Relaxed structures from a DFT study of these cases:
- tetraisopropoxohafnium adsorbed on a full inhibitor layer of acetylacetone (enol) (bound by Hacac → C5H7O2* + ½ H2; 2.7 per nm²) on bare W(110)
- the reaction Hf(OiPr)4 → C12H27HfO4* + H* (by C-H scission; Hf(OiPr)4 = tetraisopropoxohafnium) at a full inhibitor layer of acetylacetone (enol) (bound by Hacac → C5H7O2* + ½ H2; 2.7 per nm²) on bare W(110)
- the reaction Hf(OiPr)4 → Hf(OiPr)3* + OiPr* (Hf(OiPr)4 = tetraisopropoxohafnium) at a full inhibitor layer of acetylacetone (enol) (bound by Hacac → C5H7O2* + ½ H2; 2.7 per nm²) on bare W(110)
- tetraisopropoxohafnium adsorbed on a full inhibitor layer of acetylacetone (enol) (bound by Hacac → C5H7O2* + ½ H2; 2.7 per nm²), less one molecule per cell, on bare W(110)
- the reaction Hf(OiPr)4 → Hf(OiPr)3* + OiPr* (Hf(OiPr)4 = tetraisopropoxohafnium) at a full inhibitor layer of acetylacetone (enol) (bound by Hacac → C5H7O2* + ½ H2; 2.7 per nm²), less one molecule per cell, on bare W(110)

They can include metastable forms and reference structures, such as a clean host or a free molecule. Learned potentials proposed many of the starting structures, and made any amorphous part.

A slab (C20H28O8W84), relaxed in r2SCAN+rVV10 with the first 42 atoms held:
140
Lattice="12.9382 0 0 -5.9863 11.47 0 0 0 25" pbc="T T F"
W 3.862 0.273 6
W 11.586 0.819 6
W 6.373 1.365 6
W 1.159 1.912 6
W 8.883 2.458 6
W 3.669 3.004 6
W -1.545 3.55 6
W 6.179 4.096 6
W 0.965 4.643 6
W 8.69 5.189 6
W 3.476 5.735 6
W -1.738 6.281 6
W 5.986 6.827 6
W 0.772 7.374 6
W 8.497 7.92 6
W 3.283 8.466 6
W -1.931 9.012 6
W 5.793 9.558 6
W 0.579 10.104 6
W -4.635 10.651 6
W 3.09 11.197 6
W 0 0 8.235
W 7.724 0.546 8.235
W 2.51 1.092 8.235
W 10.235 1.639 8.235
W 5.021 2.185 8.235
W -0.193 2.731 8.235
W 7.531 3.277 8.235
W 2.317 3.823 8.235
W 10.042 4.37 8.235
W 4.828 4.916 8.235
W -0.386 5.462 8.235
W 7.338 6.008 8.235
W 2.124 6.554 8.235
W -3.09 7.101 8.235
W 4.635 7.647 8.235
W -0.579 8.193 8.235
W 7.145 8.739 8.235
W 1.931 9.285 8.235
W -3.283 9.832 8.235
W 4.441 10.378 8.235
W -0.772 10.924 8.235
W 11.599 0.826 10.45
W 8.668 5.19 10.445
W 0.753 7.373 10.432
W -1.92 8.997 10.45
W 5.781 9.562 10.439
W 3.841 0.278 10.465
W 6.368 1.347 10.516
W 1.153 1.893 10.501
W 8.861 2.457 10.465
W 3.655 3.008 10.469
W -1.541 3.531 10.496
W 6.163 4.064 10.492
W 0.945 4.642 10.465
W 3.475 5.714 10.51
W -1.753 6.258 10.464
W 5.981 6.82 10.466
W 8.517 7.924 10.491
W 3.268 8.443 10.458
W 0.599 10.115 10.483
W -4.637 10.631 10.519
W 3.102 11.188 10.45
W 4.438 10.299 12.531
W 2.52 1.033 12.622
W 7.56 3.254 12.637
W -0.387 5.466 12.628
W 7.356 5.965 12.588
W 2.063 6.569 12.644
W -0.572 8.146 12.562
W -0.81 10.888 12.648
W 7.864 0.513 12.706
W 10.212 1.597 12.655
W -0.135 2.776 12.728
W 2.267 3.784 12.715
W 9.982 4.364 12.673
W 4.912 4.954 12.714
W -3.095 7.092 12.68
W 4.67 7.62 12.676
W 7.05 8.694 12.657
W 1.893 9.278 12.674
W -3.16 9.789 12.729
W 4.983 2.107 12.807
W 6.907 11.384 12.827
O 11.989 1.488 14.143
O 4.125 3.726 14.155
O 7.514 1.899 14.253
O -0.613 4.195 14.292
O 4.536 6.386 14.339
O -3.544 8.427 14.314
O 1.492 10.646 14.318
O -3.6 11.174 14.275
C 2.36 5.311 14.617
C 3.154 6.555 14.628
C 8.011 8.433 14.646
C 5.51 0.574 14.741
C 10.69 1.634 14.73
C 6.159 1.898 14.694
C 10.233 3.01 14.739
C -1.985 4.276 14.686
C 0.108 10.705 14.652
C -4.945 11.093 14.749
C 2.844 3.929 14.767
C 7.41 9.75 14.788
H 9.274 3.092 15.244
H 1.422 5.414 15.16
H 4.592 0.569 15.325
H 7.909 6.378 15.275
H -0.024 8.684 15.364
H 6.497 9.713 15.374
H 4.629 11.125 15.523
H -1.784 6.217 15.581
C 7.633 7.374 15.645
H 3.406 8.459 15.592
H 6.291 3.796 15.7
C -0.289 9.696 15.693
C 10.327 0.672 15.811
H 0.88 1.507 15.776
C -2.147 5.22 15.845
H 6.556 7.378 15.815
C 2.968 7.479 15.801
H 9.243 0.678 15.932
C 6.078 2.749 15.933
H -1.367 9.722 15.857
C 0.859 0.443 15.994
H 2.945 2.205 16.033
H 1.908 7.619 16.012
C 2.674 3.259 16.085
H 9.74 5.302 16.124
H 5.102 2.691 16.402
H 1.63 3.334 16.391
H -0.092 0.212 16.468
H 8.154 7.535 16.599
H 0.227 9.895 16.642
H 1.659 0.204 16.704
H 6.824 2.388 16.651
H -1.585 4.856 16.715
H 3.452 7.059 16.693
H 10.792 0.922 16.772
H 3.284 3.752 16.852

A slab (C32H56HfO12W84), relaxed in r2SCAN+rVV10 with the first 42 atoms held:
185
Lattice="12.9382 0 0 -5.9863 11.47 0 0 0 32.5" pbc="T T F"
W 3.862 0.273 6
W 11.586 0.819 6
W 6.373 1.365 6
W 1.159 1.912 6
W 8.883 2.458 6
W 3.669 3.004 6
W -1.545 3.55 6
W 6.179 4.096 6
W 0.965 4.643 6
W 8.69 5.189 6
W 3.476 5.735 6
W -1.738 6.281 6
W 5.986 6.827 6
W 0.772 7.374 6
W 8.497 7.92 6
W 3.283 8.466 6
W -1.931 9.012 6
W 5.793 9.558 6
W 0.579 10.104 6
W -4.635 10.651 6
W 3.09 11.197 6
W 0 0 8.235
W 7.724 0.546 8.235
W 2.51 1.092 8.235
W 10.235 1.639 8.235
W 5.021 2.185 8.235
W -0.193 2.731 8.235
W 7.531 3.277 8.235
W 2.317 3.823 8.235
W 10.042 4.37 8.235
W 4.828 4.916 8.235
W -0.386 5.462 8.235
W 7.338 6.008 8.235
W 2.124 6.554 8.235
W -3.09 7.101 8.235
W 4.635 7.647 8.235
W -0.579 8.193 8.235
W 7.145 8.739 8.235
W 1.931 9.285 8.235
W -3.283 9.832 8.235
W 4.441 10.378 8.235
W -0.772 10.924 8.235
W 11.6 0.828 10.448
W 8.674 5.191 10.446
W 0.753 7.378 10.447
W 3.267 8.452 10.441
W 5.781 9.562 10.442
W 3.099 11.184 10.439
W 3.845 0.273 10.477
W 6.371 1.346 10.506
W 1.148 1.898 10.503
W 8.866 2.469 10.453
W 3.651 3.01 10.456
W -1.543 3.529 10.484
W 6.166 4.081 10.457
W 0.946 4.637 10.467
W 3.477 5.72 10.486
W -1.738 6.275 10.493
W 5.987 6.837 10.454
W 8.525 7.931 10.491
W -1.905 9.005 10.485
W 0.574 10.089 10.515
W -4.632 10.632 10.513
W 4.428 10.292 12.535
W 7.847 0.552 12.647
W 2.51 1.042 12.627
W 10.211 1.568 12.603
W -0.401 5.41 12.615
W 7.348 5.971 12.561
W 2.154 6.558 12.617
W 1.905 9.286 12.642
W 4.983 2.172 12.696
W 7.528 3.267 12.653
W 2.278 3.771 12.74
W 9.979 4.338 12.656
W 4.896 4.964 12.653
W -3.123 7.087 12.683
W 4.649 7.618 12.686
W 7.052 8.734 12.668
W -3.166 9.803 12.716
W -0.804 10.884 12.748
W -0.134 2.788 12.775
W 6.93 11.405 12.818
W -0.603 8.091 12.861
H 0.495 6.74 13.639
O 4.073 3.775 14.122
O 12.072 1.438 14.179
O 1.265 10.769 14.173
O 7.623 1.938 14.27
O 4.788 6.353 14.346
O -3.651 8.439 14.274
O -3.507 11.194 14.3
O -0.757 4.189 14.354
C 5.436 0.916 14.562
C 6.275 2.142 14.587
C 2.504 5.527 14.65
C 3.444 6.665 14.601
C 10.75 1.495 14.692
C -2.153 4.134 14.679
C 7.918 8.502 14.655
C 7.396 9.869 14.748
C -4.859 11.168 14.73
C 10.21 2.813 14.754
C 2.855 4.103 14.794
C -0.014 11.015 14.792
H 0.174 8.582 14.858
C -0.802 8.067 15.033
H 4.548 1.014 15.187
H 9.236 2.806 15.224
H 1.624 5.748 15.25
H -1.532 8.832 15.285
H 4.661 10.925 15.341
H 7.8 6.502 15.42
H 4.098 8.531 15.398
H 6.497 9.892 15.357
H -2.595 6.085 15.475
H 6.524 4.042 15.58
C 3.358 7.76 15.635
C 10.366 0.454 15.695
H 1.03 1.597 15.737
C 7.532 7.52 15.722
H 2.373 8.217 15.653
H 9.281 0.461 15.81
C 6.188 3.025 15.807
C 10.283 5.041 15.763
H 9.228 4.811 15.922
H -0.62 6.105 15.948
H 6.452 7.54 15.872
C 0.963 0.537 15.965
H 2.937 2.414 16.114
C 2.671 3.47 16.131
H 5.179 3.082 16.2
C -0.59 7.154 16.245
C -0.017 10.641 16.25
H 0.004 0.356 16.445
H 1.623 3.559 16.424
H 0.454 9.682 16.455
H 6.842 2.607 16.583
H 3.563 7.36 16.631
H -1.04 10.618 16.629
H 1.755 0.271 16.677
H 10.824 0.625 16.677
H -2.126 4.887 16.712
H 8.03 7.744 16.676
H 0.53 11.416 16.805
H 3.27 3.984 16.893
O 0.697 7.322 16.873
H -2.654 7.495 16.892
H 5.212 5.809 17.203
C -1.645 7.472 17.303
H -0.788 2.982 17.538
H -1.428 8.461 17.709
H 5.065 8.283 18.025
H -1.627 6.748 18.126
H 0.698 2.344 18.256
C 5.304 5.542 18.259
H 4.942 4.521 18.389
C -0.315 2.68 18.477
H 6.363 5.566 18.526
Hf 1.237 6.637 18.629
O 3.155 6.494 18.735
H -0.874 1.837 18.892
O 0.409 4.923 18.883
H -2.266 4.558 18.955
C 4.511 6.506 19.126
C 5.06 7.924 19.056
H -0.401 10.199 19.261
H 6.083 7.957 19.436
C -0.294 3.843 19.454
H 4.446 8.599 19.654
C -1.693 4.289 19.846
O 0.629 7.84 19.993
H 2.03 10.114 20.024
H -1.617 9.232 20.113
H 4.561 6.165 20.17
C -0.704 9.815 20.239
H 0.245 3.534 20.362
H 10.716 3.489 20.365
H -1.645 5.159 20.504
C 0.404 8.953 20.821
H -0.919 10.663 20.893
C 1.698 9.732 20.993
H 2.479 9.088 21.399
H 1.557 10.577 21.669
H 0.082 8.575 21.802

A slab (C32H56HfO12W84), relaxed in r2SCAN+rVV10 with the first 42 atoms held:
185
Lattice="12.9382 0 0 -5.9863 11.47 0 0 0 32.5" pbc="T T F"
W 3.862 0.273 6
W 11.586 0.819 6
W 6.373 1.365 6
W 1.159 1.912 6
W 8.883 2.458 6
W 3.669 3.004 6
W -1.545 3.55 6
W 6.179 4.096 6
W 0.965 4.643 6
W 8.69 5.189 6
W 3.476 5.735 6
W -1.738 6.281 6
W 5.986 6.827 6
W 0.772 7.374 6
W 8.497 7.92 6
W 3.283 8.466 6
W -1.931 9.012 6
W 5.793 9.558 6
W 0.579 10.104 6
W -4.635 10.651 6
W 3.09 11.197 6
W 0 0 8.235
W 7.724 0.546 8.235
W 2.51 1.092 8.235
W 10.235 1.639 8.235
W 5.021 2.185 8.235
W -0.193 2.731 8.235
W 7.531 3.277 8.235
W 2.317 3.823 8.235
W 10.042 4.37 8.235
W 4.828 4.916 8.235
W -0.386 5.462 8.235
W 7.338 6.008 8.235
W 2.124 6.554 8.235
W -3.09 7.101 8.235
W 4.635 7.647 8.235
W -0.579 8.193 8.235
W 7.145 8.739 8.235
W 1.931 9.285 8.235
W -3.283 9.832 8.235
W 4.441 10.378 8.235
W -0.772 10.924 8.235
W 11.601 0.824 10.449
W 3.268 8.451 10.445
W 5.785 9.562 10.445
W 3.099 11.178 10.431
W 3.838 0.28 10.463
W 6.363 1.348 10.501
W 1.143 1.905 10.505
W 8.865 2.466 10.451
W 3.639 3.01 10.468
W -1.523 3.546 10.519
W 6.159 4.067 10.469
W 0.942 4.639 10.482
W 8.68 5.188 10.452
W 3.469 5.714 10.496
W -1.738 6.249 10.512
W 5.982 6.831 10.456
W 0.748 7.367 10.455
W 8.519 7.925 10.481
W -1.914 8.998 10.455
W 0.587 10.109 10.487
W -4.632 10.635 10.502
W 4.435 10.286 12.535
W 2.506 1.044 12.621
W 10.181 1.548 12.576
W 7.548 3.269 12.602
W 7.353 5.963 12.569
W 2.147 6.556 12.64
W -0.571 8.166 12.639
W 1.911 9.304 12.648
W 7.827 0.522 12.665
W 2.232 3.799 12.749
W 9.951 4.315 12.748
W 4.908 4.942 12.655
W -3.148 7.067 12.651
W 4.67 7.613 12.689
W 7.067 8.718 12.66
W -3.167 9.796 12.706
W -0.817 10.883 12.675
W 4.957 2.123 12.782
W -0.163 2.786 12.797
W -0.435 5.51 12.766
W 6.95 11.411 12.824
H 1.144 7.935 13.676
O 4.116 3.737 14.118
O 12.113 1.399 14.22
O 7.49 1.929 14.214
O -1.012 4.097 14.301
O 4.802 6.323 14.339
O -3.579 8.444 14.276
O 1.476 10.744 14.295
O -3.51 11.169 14.285
C 6.148 1.983 14.646
C 2.521 5.459 14.626
C 3.451 6.613 14.587
C -0.998 6.932 14.633
H -1.056 8.062 14.637
C 7.987 8.471 14.645
C 5.463 0.682 14.663
C 10.773 1.34 14.659
C 10.104 2.59 14.728
H -2.067 6.67 14.698
C 0.103 10.81 14.675
C -4.853 11.122 14.74
C 2.879 4.041 14.773
C 10.555 3.967 14.782
C 7.429 9.812 14.762
H 9.124 2.472 15.169
H 1.642 5.681 15.219
H 4.747 10.732 15.22
H 4.563 0.675 15.275
H 7.925 6.452 15.373
H 4.095 8.489 15.364
H 6.534 9.81 15.376
C 10.413 0.238 15.607
C 3.376 7.708 15.629
H 9.328 0.197 15.709
H 6.331 3.876 15.652
C 7.62 7.456 15.691
H 2.389 8.159 15.678
H 1.021 1.532 15.782
H 6.539 7.439 15.839
C 6.08 2.836 15.884
H 0.295 9.034 15.859
C -0.168 10.018 15.912
C 0.981 0.468 15.991
H 2.926 2.317 16.038
H -2.889 5.697 16.035
C 2.68 3.378 16.09
C 10.097 4.619 16.062
C -0.582 6.574 16.101
H -1.243 9.905 16.06
H 9.073 4.27 16.218
H -0.699 5.492 16.166
H 5.097 2.81 16.342
H 1.631 3.471 16.38
H 0.036 0.259 16.487
O 0.747 6.86 16.514
H 10.859 0.381 16.6
H 6.807 2.451 16.612
H 3.648 7.316 16.614
H 1.792 0.204 16.681
H -2.492 7.528 16.705
H 8.108 7.679 16.65
H 0.251 10.537 16.784
H 3.283 3.852 16.871
H 10.688 4.304 16.932
C -1.521 7.257 17.121
H 4.914 5.412 17.245
H -0.551 2.827 17.455
H -1.051 8.172 17.479
H -1.685 6.602 17.983
H 5.253 7.681 18.209
C 4.671 5.598 18.303
Hf 1.44 6.386 18.307
O 3.295 5.896 18.384
H 0.799 2.273 18.456
C -0.242 2.605 18.479
H 6.555 6.583 18.688
H 4.357 3.51 18.777
O 0.357 4.897 18.819
C 5.486 6.786 18.789
H 1.718 10.402 18.834
H -0.858 1.785 18.855
H 6.021 4.066 19.012
C 4.97 4.347 19.113
H 0.007 10.232 19.254
C -0.382 3.831 19.366
H -1.439 4.136 19.388
O 1.147 7.874 19.478
C 1.019 10.252 19.66
H 5.265 6.986 19.84
H 3.465 9.06 20.113
H 4.756 4.529 20.169
H 1.102 11.099 20.345
C 1.331 8.946 20.371
H 1.135 3.269 20.782
C 0.083 3.564 20.788
C 2.745 8.922 20.924
H -0.5 2.763 21.244
H 0.621 8.813 21.199
H -0.022 4.462 21.399
H 2.952 7.966 21.406
H 2.89 9.718 21.657

A slab (C20H28O8W84), relaxed in r2SCAN+rVV10 with the first 42 atoms held:
140
Lattice="12.9382 0 0 -5.9863 11.47 0 0 0 25" pbc="T T F"
W 3.862 0.273 6
W 11.586 0.819 6
W 6.373 1.365 6
W 1.159 1.912 6
W 8.883 2.458 6
W 3.669 3.004 6
W -1.545 3.55 6
W 6.179 4.096 6
W 0.965 4.643 6
W 8.69 5.189 6
W 3.476 5.735 6
W -1.738 6.281 6
W 5.986 6.827 6
W 0.772 7.374 6
W 8.497 7.92 6
W 3.283 8.466 6
W -1.931 9.012 6
W 5.793 9.558 6
W 0.579 10.104 6
W -4.635 10.651 6
W 3.09 11.197 6
W 0 0 8.235
W 7.724 0.546 8.235
W 2.51 1.092 8.235
W 10.235 1.639 8.235
W 5.021 2.185 8.235
W -0.193 2.731 8.235
W 7.531 3.277 8.235
W 2.317 3.823 8.235
W 10.042 4.37 8.235
W 4.828 4.916 8.235
W -0.386 5.462 8.235
W 7.338 6.008 8.235
W 2.124 6.554 8.235
W -3.09 7.101 8.235
W 4.635 7.647 8.235
W -0.579 8.193 8.235
W 7.145 8.739 8.235
W 1.931 9.285 8.235
W -3.283 9.832 8.235
W 4.441 10.378 8.235
W -0.772 10.924 8.235
W 11.599 0.826 10.449
W 8.67 5.19 10.445
W 0.754 7.374 10.431
W -1.92 8.997 10.449
W 5.781 9.562 10.439
W 3.102 11.186 10.45
W 3.841 0.278 10.465
W 6.368 1.348 10.516
W 1.152 1.894 10.502
W 8.861 2.456 10.464
W 3.654 3.007 10.47
W -1.541 3.531 10.498
W 6.163 4.063 10.492
W 0.946 4.643 10.465
W 3.476 5.714 10.51
W -1.753 6.258 10.465
W 5.98 6.82 10.466
W 8.517 7.924 10.492
W 3.268 8.442 10.458
W 0.599 10.115 10.482
W -4.638 10.631 10.518
W 4.437 10.298 12.531
W 2.52 1.032 12.622
W 7.56 3.256 12.633
W -0.384 5.47 12.624
W 7.355 5.965 12.589
W 2.063 6.568 12.644
W -0.572 8.147 12.561
W -0.81 10.887 12.646
W 7.861 0.512 12.704
W 10.208 1.597 12.654
W -0.137 2.776 12.729
W 2.268 3.784 12.717
W 9.98 4.363 12.679
W 4.916 4.953 12.716
W -3.096 7.091 12.682
W 4.67 7.62 12.677
W 7.049 8.694 12.658
W 1.893 9.278 12.673
W -3.162 9.79 12.726
W 4.978 2.107 12.812
W 6.907 11.385 12.824
O 11.989 1.485 14.143
O 7.504 1.9 14.245
O 4.125 3.726 14.154
O -0.633 4.192 14.279
O 4.536 6.389 14.342
O -3.542 8.43 14.314
O 1.491 10.645 14.315
O -3.594 11.176 14.278
C 2.359 5.312 14.616
C 3.153 6.556 14.629
C 8.012 8.438 14.646
C 5.51 0.568 14.748
C 10.689 1.626 14.729
C 6.153 1.894 14.697
C 10.225 2.999 14.744
C -2.002 4.27 14.691
C 0.108 10.702 14.653
C -4.94 11.098 14.745
C 2.843 3.929 14.768
C 7.411 9.756 14.785
H 9.265 3.075 15.247
H 1.421 5.415 15.16
H 4.591 0.562 15.33
H 7.916 6.387 15.286
H -0.029 8.675 15.35
H 6.499 9.72 15.373
H 4.636 11.113 15.511
H -1.789 6.205 15.594
H 3.393 8.465 15.588
H 6.289 3.791 15.707
C 7.635 7.384 15.65
C -0.289 9.686 15.688
C 10.326 0.656 15.804
H 0.891 1.514 15.766
H 6.558 7.384 15.817
C 2.968 7.48 15.802
H 9.241 0.654 15.919
C 6.078 2.742 15.938
C -2.152 5.207 15.856
H -1.366 9.715 15.855
C 0.862 0.451 15.988
H 2.951 2.211 16.042
H 1.909 7.609 16.024
C 2.679 3.265 16.09
H 9.737 5.289 16.142
H 5.104 2.681 16.412
H 1.637 3.341 16.401
H -0.093 0.229 16.457
H 8.153 7.553 16.604
H 0.231 9.876 16.636
H 1.656 0.209 16.703
H 6.829 2.381 16.652
H -1.584 4.837 16.72
H 3.466 7.066 16.688
H 10.784 0.903 16.769
H 3.294 3.762 16.85

A slab (C32H56HfO12W84), relaxed in r2SCAN+rVV10 with the first 42 atoms held:
185
Lattice="12.9382 0 0 -5.9863 11.47 0 0 0 32.5" pbc="T T F"
W 3.862 0.273 6
W 11.586 0.819 6
W 6.373 1.365 6
W 1.159 1.912 6
W 8.883 2.458 6
W 3.669 3.004 6
W -1.545 3.55 6
W 6.179 4.096 6
W 0.965 4.643 6
W 8.69 5.189 6
W 3.476 5.735 6
W -1.738 6.281 6
W 5.986 6.827 6
W 0.772 7.374 6
W 8.497 7.92 6
W 3.283 8.466 6
W -1.931 9.012 6
W 5.793 9.558 6
W 0.579 10.104 6
W -4.635 10.651 6
W 3.09 11.197 6
W 0 0 8.235
W 7.724 0.546 8.235
W 2.51 1.092 8.235
W 10.235 1.639 8.235
W 5.021 2.185 8.235
W -0.193 2.731 8.235
W 7.531 3.277 8.235
W 2.317 3.823 8.235
W 10.042 4.37 8.235
W 4.828 4.916 8.235
W -0.386 5.462 8.235
W 7.338 6.008 8.235
W 2.124 6.554 8.235
W -3.09 7.101 8.235
W 4.635 7.647 8.235
W -0.579 8.193 8.235
W 7.145 8.739 8.235
W 1.931 9.285 8.235
W -3.283 9.832 8.235
W 4.441 10.378 8.235
W -0.772 10.924 8.235
W 11.597 0.827 10.45
W 8.668 5.191 10.444
W 0.753 7.372 10.433
W -1.921 8.996 10.45
W 5.781 9.561 10.44
W 3.84 0.277 10.464
W 6.367 1.346 10.516
W 1.153 1.894 10.5
W 8.86 2.456 10.465
W 3.655 3.007 10.468
W -1.542 3.531 10.496
W 6.163 4.061 10.492
W 0.945 4.643 10.465
W 3.476 5.715 10.51
W -1.753 6.259 10.464
W 5.981 6.821 10.467
W 8.516 7.924 10.492
W 3.267 8.443 10.459
W 0.598 10.114 10.482
W -4.638 10.631 10.519
W 3.101 11.188 10.451
W 4.437 10.297 12.531
W 2.518 1.035 12.62
W 7.56 3.254 12.635
W -0.385 5.465 12.629
W 7.359 5.964 12.589
W 2.068 6.567 12.648
W -0.572 8.143 12.564
W -0.812 10.882 12.644
W 7.864 0.512 12.709
W 10.208 1.6 12.658
W -0.135 2.777 12.726
W 2.27 3.786 12.715
W 9.983 4.365 12.67
W 4.917 4.949 12.711
W -3.097 7.094 12.682
W 4.673 7.617 12.677
W 7.051 8.695 12.66
W 1.894 9.277 12.672
W -3.165 9.79 12.729
W 4.977 2.1 12.809
W 6.9 11.387 12.818
O 11.969 1.492 14.132
O 4.127 3.722 14.149
O 7.49 1.898 14.248
O -0.601 4.193 14.294
O 4.557 6.378 14.339
O -3.544 8.43 14.32
O 1.498 10.64 14.319
O -3.616 11.178 14.273
C 2.375 5.315 14.631
C 3.178 6.552 14.629
C 0.114 10.687 14.649
C 5.506 0.546 14.749
C 10.678 1.651 14.735
C 6.135 1.878 14.695
C 10.233 3.032 14.745
C -1.973 4.29 14.683
C 8.013 8.439 14.659
C -4.961 11.095 14.747
C 2.851 3.928 14.767
C 7.413 9.748 14.819
H 1.439 5.424 15.177
H 7.878 6.365 15.222
H 4.586 0.532 15.331
H 9.276 3.124 15.255
H 0.008 8.656 15.333
H 6.494 9.709 15.397
H 4.61 11.145 15.536
H -1.733 6.236 15.553
C 7.627 7.356 15.63
H 3.466 8.462 15.569
H 0.825 1.542 15.7
H 6.235 3.775 15.711
C -0.282 9.658 15.672
C 10.316 0.695 15.821
C -2.129 5.252 15.825
H 6.552 7.374 15.815
C 3.009 7.492 15.791
H -1.363 9.661 15.819
H 9.232 0.708 15.947
C 6.047 2.721 15.935
C 0.828 0.487 15.96
H 2.946 2.177 15.99
H 1.952 7.657 16.001
C 2.679 3.232 16.07
H 9.76 5.373 16.092
H -0.115 0.251 16.447
H 5.077 2.637 16.415
H 1.636 3.304 16.378
H 6.809 2.371 16.642
H 8.164 7.462 16.582
H 0.216 9.854 16.631
H 1.633 0.295 16.676
H -1.593 4.894 16.713
H 3.488 7.075 16.687
H 10.785 0.946 16.781
H 3.291 3.703 16.849
H 7.944 4.657 17.133
H 0.127 6.982 17.182
H -2.708 10.412 17.732
H 0.457 4.652 17.973
H 1.98 5.557 18.019
H 7.816 9.598 17.953
H 9.793 3.388 18.178
C 8.054 4.664 18.228
C 0.209 6.775 18.26
H 8.269 2.506 18.38
C 0.98 5.481 18.453
H 6.159 5.652 18.521
H 1.881 8.129 18.525
H 6.063 3.881 18.568
O 8.797 5.807 18.576
H 2.94 0.379 18.722
C 8.81 3.415 18.654
O -1.094 6.626 18.762
H 0.291 8.856 18.82
C -2.756 10.796 18.756
C 6.67 4.745 18.85
C 0.888 7.951 18.943
H -5.551 11.006 18.943
C -5.147 9.992 18.973
H -1.76 10.726 19.196
H 1.076 5.258 19.518
Hf -2.82 6.799 19.575
H 7.124 9.367 19.57
C -3.749 9.979 19.569
H 8.948 3.421 19.739
O -3.292 8.655 19.665
H 6.754 4.769 19.94
H 0.991 7.748 20.012
H -3.794 10.391 20.588
O -2.713 6.071 21.35
H -0.792 4.3 21.678
H -0.085 5.913 21.853
C -0.725 5.169 22.334
C -2.106 5.756 22.578
H -1.418 7.755 22.985
H 10.206 5 23.071
H -0.256 4.862 23.272
C -2.053 6.997 23.454
H -3.052 7.417 23.579
H -1.644 6.765 24.439
